Relaxed surfaces of Sr3Nb2O7 (I4/mmm)

Miller indices refer to the conventional cell with roughly a = 4.1 Å, c = 20.9 Å. A slab's termination, or an adsorbate's site, needn't be the most stable one. Unless it was free, the lattice is the bulk crystal's, which may come from another functional.

A (110) slab (8 Nb, 28 O and 12 Sr atoms), relaxed in r2SCAN:
48
Lattice="5.6875 0 0 -2.8437 10.3769 0 0 0 26.7749" pbc="T T F"
O 1.112 2.061 8.068
O -1.732 8.316 8.068
Sr 5.518 0 8.905
O 2.913 0 9.035
Nb 2.648 2.026 9.085
Nb -0.196 8.351 9.085
Sr -0.137 3.89 9.191
Sr 2.707 6.487 9.191
O 2.993 3.981 9.255
O 0.149 6.396 9.255
O 4.462 1.9 10.401
O 1.619 8.477 10.401
O 1.691 1.874 10.8
O -1.153 8.503 10.8
O 0.039 4.073 11.789
O 2.882 6.304 11.789
Sr 2.992 0 11.913
Sr 2.868 3.849 11.915
Sr 0.024 6.528 11.915
Nb 0.032 2.01 11.961
Nb 2.876 8.367 11.961
O 0.023 0 12.135
O 4.164 2.126 13.252
O 1.321 8.251 13.252
O 1.321 2.126 13.523
O -1.523 8.251 13.523
O 2.866 0 14.64
Nb 2.876 2.01 14.814
Nb 0.032 8.367 14.814
Sr 0.148 0 14.862
Sr 0.024 3.849 14.86
Sr 2.868 6.528 14.86
O 2.882 4.073 14.986
O 0.039 6.304 14.986
O 4.534 1.874 15.975
O 1.691 8.503 15.975
O 1.619 1.9 16.374
O -1.225 8.477 16.374
O 0.149 3.981 17.52
O 2.993 6.396 17.52
Sr 2.707 3.89 17.584
Sr -0.137 6.487 17.584
O 0.069 0 17.74
Nb -0.196 2.026 17.69
Nb 2.648 8.351 17.69
Sr 2.674 0 17.87
O 3.956 2.061 18.707
O 1.112 8.316 18.707

A (101) slab (6 Nb, 21 O and 9 Sr atoms), relaxed in r2SCAN with the first 14 atoms held:
36
Lattice="4.0216 0 0 -2.0108 10.57 0 0 0 26.8618" pbc="T T F"
O 0 7.83 11.265
Sr 2.011 9.805 11.648
O 2.011 1.21 12.031
Sr 0 3.029 12.383
O 0 5.401 12.843
Nb 0 7.434 13.237
O 2.011 7.447 13.24
O 0 9.422 13.622
O 0 0.828 14.005
Nb 2.011 0.84 14.008
O 2.011 2.873 14.401
Sr 2.011 5.246 14.861
O 0 7.065 15.214
Sr 2.011 9.04 15.596
Sr 2.011 10.38 8
O 2.011 2.057 8.129
Sr 0 3.667 8.633
O 0 6.013 9.136
Nb 0 7.93 9.263
O 2.011 8.098 9.255
O 0 10.092 9.657
Nb 2.011 1.526 10.017
O 0 1.502 10.065
O 2.011 3.587 10.489
Sr 2.011 5.956 10.965
O 2.011 0.365 15.944
Sr 0 2.311 16.301
O 0 4.687 16.611
O 2.011 6.7 17.099
Nb 0 6.739 17.296
O 0 8.706 17.523
Nb 2.011 0.161 17.835
O 0 0.122 17.901
O 2.011 2.125 18.027
Sr 2.011 4.535 18.539
O 0 5.916 18.975

A (211) slab (12 Nb, 42 O and 18 Sr atoms), relaxed in r2SCAN with the first 28 atoms held:
72
Lattice="8.9927 0 0 2.6978 10.4158 0 0 0 26.5394" pbc="T T F"
Sr 4.496 6.876 11.284
O 4.496 4.469 11.492
Nb 4.496 2.406 11.671
O 8.993 2.393 11.672
O 4.496 0.388 11.846
O 2.698 8.8 12.02
Nb 7.194 8.787 12.021
O 7.194 6.724 12.199
Sr 7.194 4.316 12.408
O 2.698 2.47 12.568
Sr 7.194 0.466 12.742
O 5.396 8.877 12.915
Sr 9.892 7.031 13.075
O 9.892 4.624 13.284
O 5.396 2.548 13.464
Nb 0.899 2.561 13.463
O 0.899 0.543 13.638
Nb 3.597 8.942 13.813
O 8.093 8.955 13.811
O 3.597 6.879 13.991
Sr 3.597 4.472 14.2
O 8.093 2.626 14.36
Sr 3.597 0.621 14.534
O 10.791 9.032 14.707
Sr 6.295 7.187 14.867
O 6.295 4.779 15.076
O 1.799 2.703 15.256
Nb 6.295 2.716 15.255
Sr 2.344 6.371 7.891
O 9.212 2.275 7.974
O 2.681 4.039 8.301
O 3.024 8.591 8.293
Nb 2.066 2.173 8.425
O 2.424 0.187 8.552
O 9.477 8.25 8.648
Nb 4.85 8.656 8.71
O 5.048 6.635 8.802
Sr 5.148 4.08 9.025
Sr 5.482 0.127 9.352
Sr 7.906 6.756 9.625
Nb 8.299 2.359 9.699
O 3.55 2.188 9.918
O 8.092 4.327 9.871
O 8.108 0.27 10.006
Nb 10.815 8.699 10.023
O 6.321 8.677 10.157
O 2.01 6.651 10.343
O 6.294 2.333 10.745
Sr 1.813 4.253 10.834
Sr 1.756 0.364 11.162
O 9.072 8.753 11.184
O 6.199 0.706 15.275
O 4.609 9.187 15.514
O 9.109 7.069 15.684
Nb 8.994 9.043 15.709
O 4.458 2.775 15.96
Sr 9.094 4.539 16.016
O 7.205 9.193 16.464
O 2.819 4.871 16.688
Sr 2.64 7.377 16.685
Sr 8.984 0.859 16.752
O 6.994 2.791 17.039
O 2.796 0.878 17.117
Nb 2.666 2.881 17.23
O 5.28 7.185 17.29
O 9.852 9.575 17.283
Nb 5.254 9.101 17.362
Sr 5.267 4.74 17.575
O 0.924 2.984 17.801
Sr 5.235 0.921 17.853
O 3.64 9.374 18.146
O 3.946 2.993 18.594

A (312) slab (18 Nb, 63 O and 27 Sr atoms), relaxed in r2SCAN with the first 44 atoms held:
108
Lattice="10.7595 0 0 -3.0064 12.3571 0 0 0 27.1666" pbc="T T F"
O 6.94 4.961 11.487
O 5.437 11.139 11.487
Sr 2.976 2.033 11.571
O 1.695 8.266 11.599
O 5.306 2.6 11.865
Sr 4.026 8.833 11.893
O 0.061 5.905 11.976
O -1.442 12.083 11.976
Nb 7.303 3.086 12.117
O 9.256 3.561 12.363
Sr 7.753 9.739 12.363
Nb 0.45 4.036 12.609
O 7.692 1.217 12.749
O 6.188 7.395 12.749
Sr 0.721 10.646 12.833
O 2.447 4.522 12.861
O 3.051 11.213 13.127
O 0.813 2.161 13.239
Sr 4.777 5.089 13.155
O -0.69 8.34 13.239
Nb 5.049 11.699 13.379
Sr 8.505 5.996 13.625
O 7.002 12.174 13.625
Nb 1.201 0.292 13.871
O 6.94 3.652 14.012
O 5.437 9.83 14.012
O 3.198 0.778 14.123
Sr 1.473 6.903 14.095
Sr 5.529 1.345 14.417
O 3.803 7.47 14.389
O 0.061 4.596 14.501
O -1.442 10.774 14.501
Nb 5.8 7.955 14.641
Sr 9.256 2.252 14.887
O 7.753 8.431 14.887
Nb -1.053 8.906 15.134
O 6.188 6.087 15.274
O 4.685 12.265 15.274
Sr 2.224 3.159 15.358
O 0.944 9.392 15.386
O 4.555 3.726 15.652
Sr 3.274 9.959 15.68
O 0.813 0.852 15.763
O -0.69 7.031 15.763
O 7.65 3.731 7.836
Sr 3.671 1.001 8.132
O -0.543 10.782 8.337
O 6.013 1.512 8.43
Nb 7.918 2.015 8.418
O 0.881 4.763 8.357
O 9.979 2.423 8.62
Nb 1.059 3.003 8.826
Sr 8.392 8.724 8.841
O 8.429 0.044 8.915
O 7.219 6.433 9.069
O 3.203 3.221 9.279
Sr 9.245 5.014 9.337
Sr 1.358 9.574 9.257
Sr 5.52 3.985 9.358
O -0.124 7.398 9.444
O 1.528 0.98 9.456
O 3.704 10.131 9.563
Nb 5.557 10.616 9.601
O 7.731 10.93 9.926
Nb -1.159 11.519 10.009
O 7.773 2.431 10.281
Sr 2.228 5.64 10.316
O 6.105 8.719 10.271
O 0.879 12.02 10.371
Sr 6.222 0.24 10.687
O 4.606 6.224 10.716
O 0.877 3.357 10.767
Nb 6.493 6.833 10.763
O -0.694 9.691 10.851
Sr 10.01 1.12 10.995
O 8.459 7.411 11.257
Nb -0.313 7.749 11.317
Nb 6.583 4.218 15.916
Sr 7.05 10.942 15.954
O 8.554 4.645 16.135
O 7.016 2.284 16.422
Sr 0.076 11.789 16.399
Nb -0.209 5.158 16.541
O 1.692 5.782 16.525
O 5.433 8.44 16.645
Sr 4.088 6.212 16.791
O -1.511 9.437 17.022
O 2.419 12.233 17.008
O 0.107 3.273 17.074
Sr 7.838 7.135 17.258
Nb 7.434 0.398 17.37
O 9.347 0.9 17.422
O 2.562 1.732 17.608
Nb 0.681 1.191 17.738
O 6.162 4.761 17.76
Sr 0.706 8.183 17.767
Sr 4.86 2.475 17.939
O 3.104 9.109 18.098
O -0.859 5.896 18.171
Nb 5.076 9.655 18.245
Sr 8.546 3.245 18.371
O 7.042 9.864 18.44
Nb -1.901 10.698 18.681
O 0.039 10.449 18.838
O 6.805 1.472 18.888
O 4.592 11.346 18.912
Sr 2.25 11.219 19.275
O 0.764 0.099 19.351

A (111) slab (16 Nb, 56 O and 24 Sr atoms), relaxed in r2SCAN:
96
Lattice="5.6875 0 0 -2.8437 20.9478 0 0 0 27.029" pbc="T T F"
Sr 0 3.791 7.961
O 0 6.148 8.295
O -1.369 18.736 8.443
O 1.369 18.736 8.443
Nb 0 8.003 8.478
O 0 10.264 8.492
Sr 2.844 10.186 8.773
O 1.4 1.986 8.928
O 4.288 1.986 8.928
Nb 0 12.201 8.86
O 0 14.185 9.232
Sr 0 20.7 9.156
Sr 2.844 14.142 9.282
Sr 0 16.824 9.348
Nb 2.844 18.524 9.492
O 2.844 16.545 9.634
O 1.427 8.198 9.743
O 4.261 8.198 9.743
O 2.844 20.568 10.032
Nb 0 1.579 10.153
O -1.446 11.988 10.206
O 1.446 11.988 10.206
Sr 2.844 3.369 10.602
O 0 3.645 10.615
Sr 0 6.018 11
O 2.844 5.829 11.087
Nb 2.844 7.836 11.135
O -1.451 18.371 11.195
O 1.451 18.371 11.195
O 2.844 9.889 11.447
Sr 0 9.887 11.478
O 1.401 1.416 11.689
O 4.286 1.416 11.689
Nb 2.844 11.879 11.669
O 2.844 13.938 11.834
Sr 0 13.713 11.907
O 0 16.139 12.238
Sr 2.844 16.401 12.231
Nb 0 18.156 12.482
O 1.406 7.74 12.56
O 4.282 7.74 12.56
Sr 2.844 20.162 12.646
O 0 20.14 12.888
Nb 2.844 1.194 13.072
O -1.398 11.741 13.084
O 1.398 11.741 13.084
Sr 0 3.032 13.295
O 2.844 3.228 13.353
O 0 5.509 13.676
Sr 2.844 5.704 13.734
O -1.398 17.944 13.945
O 1.398 17.944 13.945
Nb 0 7.543 13.957
O 0 9.545 14.141
Sr 2.844 9.523 14.383
O 1.438 0.996 14.469
O 4.25 0.996 14.469
Nb 0 11.528 14.547
Sr 2.844 13.283 14.798
O 0 13.545 14.791
Sr 0 15.971 15.122
O 2.844 15.747 15.195
O 1.443 7.321 15.34
O 4.245 7.321 15.34
Nb 2.844 17.805 15.36
Sr 0 19.798 15.551
O 2.844 19.796 15.582
O -1.451 11.313 15.834
O 1.451 11.313 15.834
Nb 0 0.901 15.894
O 0 2.907 15.942
Sr 2.844 2.718 16.029
O 2.844 5.091 16.414
Sr 0 5.368 16.427
O -1.446 17.697 16.823
O 1.446 17.697 16.823
Nb 2.844 7.158 16.876
O 2.844 9.117 16.997
O 1.417 0.539 17.286
O 4.271 0.539 17.286
O 2.844 13.139 17.395
Nb 2.844 11.161 17.537
Sr 0 12.86 17.681
Sr 2.844 15.542 17.747
O 0 15.499 17.797
Sr 0 8.985 17.873
O 1.444 6.751 18.101
O 4.243 6.751 18.101
Nb 0 17.484 18.169
Sr 2.844 19.499 18.256
O 0 19.42 18.537
Nb 2.844 0.734 18.551
O -1.369 10.949 18.586
O 1.369 10.949 18.586
O 2.844 2.589 18.734
Sr 2.844 4.945 19.068

A (211) slab (12 Nb, 42 O and 18 Sr atoms), relaxed in r2SCAN with the first 26 atoms held:
72
Lattice="8.9927 0 0 2.6978 10.4158 0 0 0 25.9909" pbc="T T F"
Sr 1.799 4.161 11.124
O 6.295 2.315 11.284
Sr 1.799 0.311 11.457
O 8.993 8.722 11.631
Sr 4.496 6.876 11.791
O 4.496 4.469 12
Nb 4.496 2.406 12.178
O 8.993 2.393 12.18
O 4.496 0.388 12.353
O 2.698 8.8 12.527
Nb 7.194 8.787 12.528
O 7.194 6.724 12.707
Sr 7.194 4.316 12.915
O 2.698 2.47 13.075
Sr 7.194 0.466 13.249
O 5.396 8.877 13.423
Sr 9.892 7.031 13.583
O 9.892 4.624 13.791
O 5.396 2.548 13.971
Nb 0.899 2.561 13.97
O 0.899 0.543 14.145
Nb 3.597 8.942 14.32
O 8.093 8.955 14.319
O 3.597 6.879 14.499
Sr 3.597 4.472 14.707
O 8.093 2.626 14.867
O 4.464 2.029 7.828
Sr 0.137 0.121 8.164
O 7.215 8.349 8.206
Sr 2.841 6.604 8.461
Nb 2.845 2.252 8.625
O 7.256 1.836 8.694
O 2.827 4.188 8.742
O 2.619 0.05 8.785
Nb 5.538 8.502 8.909
O 10.038 8.664 8.914
Sr 5.471 0.139 9.156
Sr 5.446 3.993 9.297
O 5.267 6.478 9.302
O 0.903 2.17 9.538
O 3.58 8.608 9.901
Sr 8.078 6.8 9.998
Nb 8.092 2.339 10.304
O 8.002 4.309 10.342
O 3.507 2.121 10.466
O 8.189 0.264 10.697
Nb 10.783 8.681 10.682
O 1.772 6.628 10.827
O 6.161 8.646 10.831
Sr 3.762 0.559 14.786
O 10.661 9.022 14.954
Sr 6.479 7.106 15.228
O 6.143 4.715 15.64
O 1.731 2.752 15.847
O 6.325 0.669 15.902
Nb 6.321 2.662 15.958
O 9.134 7.006 16.081
Sr 9.084 4.583 16.326
Nb 9.126 9.048 16.254
O 3.8 9.222 16.375
Sr 8.899 0.865 16.871
Sr 2.686 7.179 17.04
O 7.33 9.028 17.06
Nb 3.158 2.667 17.278
O 3.093 4.661 17.252
O 7.54 3.11 17.402
Nb 5.445 9.158 17.393
O 2.635 0.761 17.455
O 4.999 2.643 17.637
O 5.161 7.25 17.565
O 10.27 9.185 17.668
Sr 5.544 4.932 18.073

A (316) slab (18 Nb, 63 O and 27 Sr atoms), relaxed in r2SCAN with the first 38 atoms held:
108
Lattice="12.1702 0 0 5.3158 11.5533 0 0 0 27.1413" pbc="T T F"
Nb 10.444 4.994 11.678
Nb 3.72 6.688 11.882
O 6.685 2.524 12.157
Sr 9.539 8.21 12.237
O 9.458 3.348 12.28
O 12.116 9.124 12.28
O 12.17 4.2 12.377
Sr 14.828 9.976 12.377
Sr 2.631 0.189 12.517
O 2.712 5.052 12.475
O 5.37 10.828 12.475
O 5.486 5.875 12.597
Nb 8.45 1.712 12.872
Nb 1.727 3.405 13.076
Sr 7.546 4.928 13.431
O 10.007 10.795 13.351
O 7.465 0.065 13.473
O 10.122 5.842 13.473
O 10.177 0.917 13.571
Sr 12.835 6.694 13.571
O 12.889 1.769 13.668
O 15.547 7.546 13.668
Sr 5.953 8.46 13.711
O 3.492 2.593 13.79
Nb 11.773 9.982 14.065
Nb 11.903 0.123 14.269
O 8.014 7.512 14.545
Sr 5.553 1.645 14.624
O 8.129 2.559 14.667
O 10.787 8.336 14.667
Sr 10.841 3.411 14.764
O 13.499 9.188 14.764
O 13.554 4.263 14.862
Sr 3.96 5.178 14.904
O 16.211 10.04 14.862
O 6.815 10.864 14.984
Nb 9.779 6.7 15.259
Nb 15.226 8.393 15.463
Sr 5.349 1.382 7.399
O 3.337 0.43 7.974
Nb 4.88 4.734 8.638
O 6.701 4.904 8.619
O 4.107 3.013 8.739
O 7.156 0.791 8.773
O 9.901 1.61 8.763
O 13.397 2.671 8.876
Sr 15.51 8.425 9.036
Sr 8.431 9.866 8.999
O 6.126 8.919 9.07
Nb 8.903 0.168 9.259
Nb 2.62 1.581 9.38
Sr 8.432 3.451 9.701
O 13.447 9.811 9.824
O 4.12 5.914 9.923
O 10.592 9.125 9.943
O 10.81 4.147 10.003
Sr 13.223 4.915 9.971
O 16.125 10.705 10.012
O 1.454 0.052 10.066
Sr 6.675 6.867 10.369
Nb 12.278 8.376 10.42
Sr 11.633 1.81 10.552
Nb 5.679 10.023 10.613
O 4.068 0.978 10.663
O 8.759 0.685 11.149
Sr 11.476 11.541 11.106
O 8.659 5.792 11.193
O 11.502 6.649 11.165
O 14.213 7.489 11.158
O 2.077 2.616 11.294
O 4.708 8.356 11.314
Sr 4.546 3.328 11.534
O 7.443 9.183 11.455
Sr 8.954 10.06 15.607
O 6.056 4.204 15.686
O 8.791 5.032 15.828
O 11.422 10.771 15.847
O 4.84 7.595 15.948
O 11.594 1.15 15.992
Sr 2.023 1.847 16.036
O 11.456 5.899 15.984
O 14.168 6.739 15.976
O 4.116 0.857 16.479
Nb 7.82 3.364 16.528
Sr 8.721 0.025 16.59
Nb 13.392 5.012 16.722
Sr 6.824 6.52 16.772
O 6.73 1.783 17.075
O 9.544 2.682 17.13
O 14.859 9.24 17.139
O 2.908 4.263 17.198
O 9.379 7.474 17.218
Sr 12.447 8.472 17.171
O 12.222 3.577 17.318
Sr 5.068 9.937 17.44
Nb 5.563 0.253 17.761
Nb 11.45 1.666 17.882
Sr 5.068 3.521 18.143
O 7.373 4.469 18.071
Sr 10.16 4.963 18.105
O 12.273 10.717 18.265
O 10.452 0.225 18.379
O 1.027 1.043 18.368
O 9.392 10.375 18.402
O 6.798 8.484 18.523
Nb 8.619 8.654 18.504
O 4.846 1.405 19.168
Sr 2.834 0.453 19.743

A (105) slab (8 Nb, 28 O and 12 Sr atoms), relaxed in r2SCAN with the first 19 atoms held:
48
Lattice="4.0216 0 0 -2.0108 14.4487 0 0 0 26.959" pbc="T T F"
Sr 2.011 14.426 11.878
Nb 0 11.705 12.042
O 2.011 11.696 12.032
Nb 0 5.998 12.112
O 2.011 6.008 12.121
Sr 2.011 8.852 12.077
Sr 2.011 3.278 12.276
O 0 7.453 13.521
O 0 10.297 13.477
O 0 13.193 13.482
O 0 1.713 13.559
O 0 4.608 13.565
Sr 2.011 11.628 14.766
Nb 0 8.907 14.93
O 2.011 8.898 14.921
Nb 0 3.2 15
O 2.011 3.209 15.009
Sr 2.011 6.053 14.965
Sr 2.011 0.479 15.164
O 0 13.137 7.88
O 0 10.263 7.951
O 2.011 1.711 8.131
O 0 7.232 8.238
Sr 2.011 11.748 8.438
Nb 2.011 0.073 9.07
Nb 0 8.881 9.123
Sr 0 2.569 9.157
O 0 0.074 9.297
Sr 2.011 6.297 9.387
O 2.011 8.823 9.438
O 0 4.543 10.649
O 0 13.105 10.666
O 2.011 1.443 10.805
O 0 7.451 10.825
O 0 10.171 10.816
O 0 7.294 16.172
O 0 4.551 16.434
O 0 10.217 16.458
O 0 1.745 16.579
O 2.011 12.481 17.372
Nb 2.011 14.403 17.493
O 0 14.371 17.576
Sr 2.011 3.318 17.676
Sr 2.011 8.688 17.672
O 2.011 5.959 17.763
Nb 0 6.158 17.874
Sr 0 11.837 18.357
O 0 7.727 18.849

A (102) slab (12 Nb, 42 O and 18 Sr atoms), relaxed in r2SCAN with the first 30 atoms held:
72
Lattice="4.0216 0 0 0 22.258 0 0 0 28.9453" pbc="T T F"
Sr 0 2.15 12.119
O 0 13.495 12.203
Sr 2.011 8.949 12.598
O 2.011 20.078 12.598
O 0 4.403 12.993
Sr 0 15.748 13.076
O 0 10.825 13.325
O 0 21.954 13.325
Nb 2.011 21.966 13.33
Nb 0 6.334 13.741
O 2.011 6.346 13.746
O 2.011 17.475 13.746
Sr 2.011 12.553 13.994
O 2.011 1.639 14.078
O 0 8.222 14.473
Sr 0 19.351 14.473
O 2.011 14.806 14.868
Sr 2.011 3.892 14.951
Nb 0 10.111 15.204
O 2.011 10.098 15.2
O 2.011 21.227 15.2
O 0 5.62 15.621
O 0 16.749 15.621
Nb 2.011 16.737 15.616
Sr 0 0.697 15.869
O 0 12.041 15.953
Sr 2.011 7.496 16.348
O 2.011 18.625 16.348
O 0 2.95 16.742
Sr 0 14.294 16.826
O 2.011 2.131 7.939
Sr 0 3.44 8.549
Sr 2.011 10.193 9.113
O 2.011 21.495 9.232
Nb 2.011 1.073 9.484
O 0 5.696 9.542
O 0 12.394 9.637
O 0 1.173 9.713
Nb 0 7.563 9.963
O 2.011 7.734 9.982
Sr 2.011 13.892 10.432
O 2.011 2.996 10.497
O 0 9.64 10.665
Sr 0 20.857 10.673
Sr 2.011 5.246 11.257
O 2.011 16.157 11.309
Nb 0 11.53 11.396
O 2.011 11.499 11.445
O 2.011 0.476 11.533
Nb 2.011 18.013 11.842
O 0 18.188 11.788
O 0 7.218 11.941
O 0 9.316 17.034
O 0 20.456 17.115
Nb 2.011 20.654 17.121
O 2.011 4.928 17.415
O 2.011 16.119 17.547
O 2.011 0.236 17.631
Nb 0 4.932 17.651
Sr 2.011 11.128 17.713
Sr 0 17.885 18.02
O 0 6.841 18.19
O 2.011 13.454 18.331
Sr 2.011 2.56 18.513
O 2.011 8.728 18.915
Nb 0 8.763 18.856
O 0 3.91 19.198
O 0 15.294 19.319
O 0 10.684 19.397
Nb 2.011 15.184 19.419
Sr 0 12.882 20.42
O 2.011 14.135 20.985
